Relaxed surfaces of ZnMg6B30Ti11Cd3Cs (P31m)

Miller indices refer to the conventional cell with roughly a = 5.3 Å, c = 26.4 Å. A slab's termination, or an adsorbate's site, needn't be the most stable one. Unless it was free, the lattice is the bulk crystal's, which may come from another functional.

A (20-21) slab (150 B, 15 Cd, 5 Cs, 30 Mg, 55 Ti and 5 Zn atoms), relaxed in r2SCAN with the first 119 atoms held:
260
Lattice="5.2562 0 0 2.6281 52.678 0 0 0 29.8912" pbc="T T F"
B 1.75 30.832 12.396
B 3.507 30.832 12.396
B 0.877 14.171 12.478
B 4.379 14.175 12.479
Ti 5.256 32.431 12.539
Mg 2.628 15.933 12.631
B 1.752 34.041 12.678
B 3.504 34.04 12.678
Mg 2.628 52.131 12.725
Ti 5.256 35.644 12.818
B 1.745 1.158 12.885
B 3.511 1.158 12.885
Cd 4.405 18.477 12.852
Ti 5.256 2.77 13.013
B 3.504 37.245 12.957
B 7.008 37.247 12.957
Ti 5.256 38.848 13.096
B 1.75 4.427 13.161
B 3.507 4.426 13.161
Cs 2.628 22.022 13.159
B 3.504 40.444 13.235
B 7.009 40.448 13.235
Ti 5.256 6.026 13.295
B 1.752 7.636 13.435
B 3.504 7.635 13.435
Mg 5.256 42.196 13.386
Zn 2.628 25.787 13.486
Ti 5.256 9.239 13.574
B 4.395 27.433 13.629
B 6.118 27.433 13.629
Cd 6.996 44.753 13.587
B 1.752 10.842 13.713
B 3.504 10.841 13.712
Mg 2.628 29.037 13.768
Ti 5.256 12.444 13.852
B 4.385 30.701 13.912
B 6.127 30.7 13.912
B 1.752 14.044 13.99
B 3.504 14.04 13.99
Mg 5.256 15.791 14.142
Ti 2.628 32.309 14.052
B 4.381 33.909 14.191
B 6.132 33.909 14.19
Mg 5.256 52 14.237
Ti 2.628 35.523 14.33
B 0.883 1.029 14.372
B 4.373 1.029 14.372
Cd 1.74 18.344 14.385
Ti 2.628 2.639 14.524
B 4.38 37.116 14.469
B 6.133 37.114 14.468
Ti 2.628 38.713 14.607
B 0.878 4.296 14.664
B 4.378 4.296 14.664
B 4.379 40.317 14.746
B 6.133 40.313 14.746
Ti 2.628 5.895 14.807
B 0.876 7.504 14.946
B 4.38 7.505 14.946
Mg 2.628 42.075 14.899
Mg 5.256 25.595 14.992
Ti 2.628 9.108 15.085
Cd 4.405 44.62 15.119
B 0.876 10.709 15.225
B 4.38 10.711 15.225
B 1.745 27.3 15.153
B 3.511 27.3 15.153
Ti 5.256 28.912 15.28
Ti 2.628 12.313 15.363
B 1.75 30.569 15.428
B 3.507 30.569 15.428
Cs 2.628 48.165 15.427
B 0.876 13.908 15.502
B 4.38 13.912 15.503
Ti 5.256 32.169 15.563
Mg 2.628 15.66 15.654
B 1.752 33.778 15.703
B 3.504 33.778 15.703
Ti 5.256 35.381 15.841
Zn 2.628 51.93 15.753
B 1.767 0.897 15.896
B 3.49 0.897 15.896
Cd 4.368 18.217 15.854
Mg 5.256 2.501 16.035
B 3.504 36.983 15.98
B 7.008 36.985 15.98
Ti 5.256 38.586 16.119
B 1.757 4.165 16.18
B 3.499 4.164 16.18
Ti 5.256 5.773 16.319
B 3.504 40.182 16.257
B 7.009 40.186 16.257
Mg 5.256 41.933 16.409
B 1.753 7.374 16.458
B 3.504 7.373 16.458
Mg 2.628 25.464 16.504
Ti 5.256 8.987 16.598
B 4.373 27.171 16.64
B 6.139 27.171 16.64
B 1.752 10.58 16.736
B 3.504 10.578 16.736
Cd 6.996 44.487 16.652
Ti 2.628 28.781 16.792
Ti 5.256 12.178 16.875
B 4.378 30.439 16.931
B 6.135 30.438 16.931
B 1.751 13.781 17.014
B 3.505 13.777 17.013
Ti 2.628 32.038 17.074
Mg 5.256 15.539 17.166
B 4.38 33.647 17.213
B 6.132 33.647 17.213
Mg 5.256 51.738 17.26
B 0.883 0.765 17.42
B 4.373 0.765 17.42
Cd 1.777 18.084 17.387
Ti 2.628 35.25 17.353
B 4.38 36.854 17.492
B 6.132 36.852 17.492
Mg 2.629 0.393 7.785
B 0.806 1.626 8.384
B 4.451 1.627 8.384
Ti 2.628 3.301 8.489
B 0.841 4.813 8.67
B 4.414 4.814 8.67
Ti 2.627 6.461 8.768
B 0.845 8.046 8.934
B 4.409 8.047 8.935
Ti 2.625 9.631 9.04
B 0.84 11.231 9.214
B 4.403 11.227 9.214
Mg 2.579 15.827 9.197
Ti 2.618 12.789 9.317
B 0.795 14.386 9.499
B 4.431 14.421 9.503
Mg 2.63 52.447 9.666
B 1.768 1.529 9.809
B 3.489 1.53 9.809
Ti 5.256 3.09 9.995
B 1.756 4.746 10.129
B 3.499 4.746 10.129
Mg 2.628 26.478 10.088
Ti 5.255 6.314 10.266
B 1.754 7.91 10.395
B 3.499 7.91 10.394
Ti 5.253 9.505 10.536
B 1.751 11.098 10.679
B 3.496 11.099 10.679
B 4.451 27.723 10.66
B 6.061 27.723 10.66
Ti 5.247 12.696 10.836
Ti 2.628 29.415 10.753
Cd 6.533 44.418 10.756
Cs 5.469 48.474 10.754
B 1.753 14.258 10.95
B 3.486 14.269 10.949
B 4.412 30.931 10.935
B 6.1 30.931 10.935
Mg 5.233 16.077 10.974
Cd 1.985 18.289 11.138
Ti 2.628 32.57 11.051
B 4.412 34.173 11.218
B 6.101 34.172 11.217
Zn 5.257 52.375 11.186
B 0.859 1.328 11.345
B 4.397 1.328 11.345
Ti 2.628 35.765 11.32
Mg 2.664 41.914 11.251
Mg 2.628 2.937 11.515
B 4.41 37.37 11.492
B 6.102 37.373 11.491
Ti 2.627 38.93 11.597
B 0.868 4.587 11.654
B 4.388 4.587 11.654
Ti 2.628 6.192 11.798
B 4.455 40.562 11.793
B 6.069 40.558 11.79
B 0.878 7.774 11.92
B 4.376 7.773 11.92
Mg 5.256 25.875 11.949
Cd 4.035 44.823 11.94
Ti 2.627 9.375 12.078
B 1.767 27.638 12.082
B 3.489 27.639 12.082
B 0.877 10.97 12.202
B 4.374 10.97 12.202
Ti 2.625 12.562 12.346
Ti 5.256 29.195 12.271
Ti 2.628 2.395 17.541
Ti 2.627 38.44 17.601
B 0.878 4.029 17.702
B 4.377 4.029 17.702
Ti 2.627 5.64 17.821
B 4.386 40.002 17.802
B 6.122 39.986 17.798
Cd 4.235 45.357 17.896
B 0.879 7.243 17.965
B 4.375 7.242 17.965
Ti 2.626 8.842 18.089
Cs 5.173 21.784 18.062
B 1.821 26.914 18.095
B 3.436 26.914 18.095
Mg 2.62 41.732 18.1
B 0.877 10.438 18.245
B 4.373 10.438 18.245
Ti 2.624 12.028 18.379
B 1.819 30.352 18.364
B 3.437 30.352 18.364
B 0.866 13.617 18.533
B 4.381 13.614 18.531
Mg 5.256 28.778 18.512
Ti 5.256 31.945 18.585
Mg 2.636 15.301 18.724
Zn 5.256 26.11 18.672
B 1.785 33.529 18.676
B 3.471 33.53 18.675
Mg 2.636 51.526 18.704
Ti 5.257 35.111 18.848
B 1.764 0.633 18.934
B 3.492 0.632 18.934
Cd 4.483 17.831 18.946
B 3.472 36.713 18.958
B 7.039 36.713 18.958
Ti 5.255 2.227 19.099
Ti 5.258 38.249 19.138
B 1.759 3.909 19.218
B 3.495 3.909 19.218
Ti 5.255 5.53 19.343
B 3.437 39.828 19.254
B 7.063 39.816 19.257
Cd 6.19 43.801 19.415
B 1.753 7.117 19.487
B 3.499 7.116 19.487
Ti 5.253 8.711 19.626
B 1.75 10.296 19.77
B 3.495 10.296 19.77
Ti 5.246 11.889 19.894
Mg 5.25 41.078 20.015
B 1.749 13.439 20.058
B 3.487 13.446 20.062
Cd 3.543 43.781 20.33
Cs 6.748 47.595 20.29
B 0.803 0.32 20.352
B 4.454 0.314 20.35
Mg 5.236 15.228 20.355
Cd 2.007 17.434 20.539
B 0.803 3.813 20.632
B 4.451 3.813 20.632
Mg 2.626 2.217 20.774
Ti 2.627 5.43 20.854
Zn 5.255 52.186 20.931
B 0.846 6.998 20.952
B 4.406 6.999 20.952
Ti 2.625 8.568 21.129
B 0.84 10.171 21.237
B 4.403 10.168 21.236
Ti 2.617 11.709 21.409
B 0.794 13.316 21.513
B 4.43 13.35 21.514
Mg 2.581 14.676 22.066

A (10-10) slab (90 B, 9 Cd, 3 Cs, 18 Mg, 33 Ti and 3 Zn atoms), relaxed in r2SCAN with the first 69 atoms held:
156
Lattice="5.2562 0 0 0 26.2405 0 0 0 30.0577" pbc="T T F"
Ti 0 3.307 12.743
B 1.75 4.97 12.747
B 3.507 4.97 12.747
Ti 0 6.576 12.743
B 1.752 8.191 12.743
B 3.504 8.19 12.743
Ti 0 9.8 12.743
B 1.752 11.409 12.742
B 3.504 11.408 12.742
Ti 0 13.017 12.743
B 1.752 14.623 12.742
B 3.504 14.619 12.742
Mg 0 16.377 12.743
Mg 0 26.218 12.743
B 1.745 1.69 12.755
B 3.511 1.69 12.755
Cd 1.74 18.941 12.764
B 0.883 1.69 14.247
B 4.373 1.69 14.247
Cd 4.368 18.941 14.239
Ti 2.628 3.307 14.26
B 0.878 4.97 14.256
B 4.378 4.97 14.256
Ti 2.628 6.576 14.26
B 0.876 8.19 14.259
B 4.38 8.191 14.259
Ti 2.628 9.8 14.26
B 0.876 11.408 14.26
B 4.38 11.409 14.26
Ti 2.628 13.017 14.26
B 0.876 14.619 14.26
B 4.38 14.623 14.26
Mg 2.628 16.377 14.26
Mg 2.628 26.218 14.26
Zn 0 0.038 15.777
B 1.767 1.69 15.777
B 3.49 1.69 15.777
Mg 0 3.3 15.777
B 1.757 4.97 15.777
B 3.499 4.97 15.777
Ti 0 6.584 15.777
B 1.753 8.191 15.777
B 3.504 8.19 15.777
Ti 0 9.81 15.777
B 1.752 11.409 15.777
B 3.504 11.408 15.777
Ti 0 13.013 15.777
B 1.751 14.623 15.777
B 3.505 14.619 15.777
Mg 0 16.387 15.777
Cd 1.777 18.941 15.777
Cs 0 22.5 15.777
B 0.883 1.69 17.307
B 4.373 1.69 17.307
Ti 2.628 3.307 17.295
B 0.878 4.97 17.299
B 4.378 4.97 17.299
Ti 2.628 6.576 17.295
B 0.876 8.19 17.295
B 4.38 8.191 17.295
Ti 2.628 9.8 17.295
B 0.876 11.408 17.294
B 4.38 11.409 17.294
Ti 2.628 13.017 17.295
B 0.876 14.619 17.294
B 4.38 14.623 17.294
Mg 2.628 16.377 17.295
Cd 4.368 18.941 17.316
Mg 2.628 26.218 17.295
Mg 2.627 0.487 7.738
Mg 2.578 15.961 7.802
B 0.805 1.772 8.229
B 4.449 1.773 8.229
Ti 2.627 3.443 8.189
B 0.841 4.964 8.24
B 4.413 4.965 8.24
Ti 2.626 6.611 8.195
B 0.845 8.201 8.224
B 4.408 8.203 8.223
Ti 2.625 9.785 8.189
B 0.842 11.387 8.223
B 4.401 11.382 8.223
Ti 2.616 12.94 8.183
B 0.794 14.542 8.223
B 4.431 14.579 8.224
Mg 5.241 16.347 9.545
Cd 1.993 18.555 9.56
Mg 5.253 0.032 9.663
B 1.767 1.795 9.658
B 3.487 1.795 9.658
Ti 5.256 3.364 9.711
B 1.756 5.023 9.7
B 3.499 5.023 9.699
Ti 5.255 6.596 9.701
B 1.754 8.194 9.691
B 3.499 8.194 9.691
Ti 5.253 9.791 9.695
B 1.75 11.387 9.697
B 3.495 11.387 9.696
Ti 5.246 12.98 9.708
B 1.749 14.539 9.68
B 3.486 14.549 9.677
Cs 2.484 22.472 10.808
Cd 4.505 18.879 11.144
Zn 2.628 0.097 11.188
B 0.858 1.728 11.205
B 4.397 1.728 11.206
Mg 2.628 3.344 11.237
B 0.868 4.998 11.232
B 4.387 4.998 11.232
Ti 2.627 6.609 11.238
B 0.878 8.193 11.222
B 4.376 8.193 11.222
Ti 2.627 9.8 11.241
B 0.877 11.397 11.226
B 4.374 11.397 11.226
Ti 2.624 12.989 11.23
B 0.866 14.585 11.213
B 4.381 14.586 11.215
Mg 2.636 16.288 11.171
Cd 1.63 20.001 18.471
Mg 0.009 26.132 18.747
B 1.764 1.686 18.829
B 3.493 1.686 18.829
B 1.759 4.974 18.825
B 3.497 4.974 18.825
Ti 0 6.602 18.813
B 1.755 8.197 18.822
B 3.501 8.196 18.822
Ti 0 9.802 18.819
B 1.755 11.398 18.824
B 3.5 11.397 18.823
Ti 5.255 12.994 18.791
B 1.757 14.58 18.844
B 3.492 14.563 18.842
Ti 0 3.289 18.853
Mg 5.233 16.325 18.995
Cd 3.61 18.566 20.114
B 0.805 5.001 20.243
B 4.451 5.001 20.243
B 0.804 1.495 20.268
B 4.454 1.488 20.266
Ti 2.628 6.629 20.327
B 0.846 8.208 20.29
B 4.41 8.207 20.29
Ti 2.629 9.792 20.329
B 0.844 11.398 20.294
B 4.409 11.398 20.293
Ti 2.628 12.941 20.329
B 0.806 14.532 20.305
B 4.437 14.523 20.306
Mg 2.627 3.424 20.523
Cs 4.131 22.422 20.681
Zn 2.627 0.736 20.915
Mg 2.621 15.857 20.927
Cd 0.956 18.57 20.983
